Relaxed crystal structures

Hf2NiN (Cmcm), relaxed in r2SCAN:
{"group": "Cmcm", "cell": {"a": 3.186, "b": 15.847, "c": 4.419}, "sites": [["Hf", "4c", 0, 0.0895, 0.25], ["Hf", "4c", 0, 0.2959, 0.25], ["Ni", "4c", 0, 0.4601, 0.25], ["N", "4c", 0, 0.6976, 0.25]]}

Hf2PtN (Cmcm), relaxed in r2SCAN:
{"group": "Cmcm", "cell": {"a": 3.171, "b": 16.767, "c": 4.504}, "sites": [["Hf", "4c", 0, 0.1003, 0.25], ["Hf", "4c", 0, 0.2912, 0.25], ["Pt", "4c", 0, 0.4533, 0.25], ["N", "4c", 0, 0.6984, 0.25]]}

La2CdN (Cmcm), relaxed in r2SCAN:
{"group": "Cmcm", "cell": {"a": 3.628, "b": 20.266, "c": 5.244}, "sites": [["La", "4c", 0, 0.1112, 0.25], ["La", "4c", 0, 0.2894, 0.25], ["Cd", "4c", 0, 0.4601, 0.25], ["N", "4c", 0, 0.6987, 0.25]]}

La2CdO (Cmcm), relaxed in r2SCAN:
{"group": "Cmcm", "cell": {"a": 3.781, "b": 19.923, "c": 5.058}, "sites": [["La", "4c", 0, 0.1088, 0.25], ["La", "4c", 0, 0.2878, 0.25], ["Cd", "4c", 0, 0.4596, 0.25], ["O", "4c", 0, 0.6935, 0.25]]}

La2NiN (Cmcm), relaxed in r2SCAN:
{"group": "Cmcm", "cell": {"a": 3.823, "b": 22.382, "c": 3.826}, "sites": [["La", "4c", 0, 0.078, 0.25], ["La", "4c", 0, 0.3041, 0.25], ["Ni", "4c", 0, 0.4665, 0.25], ["N", "4c", 0, 0.1939, 0.25]]}
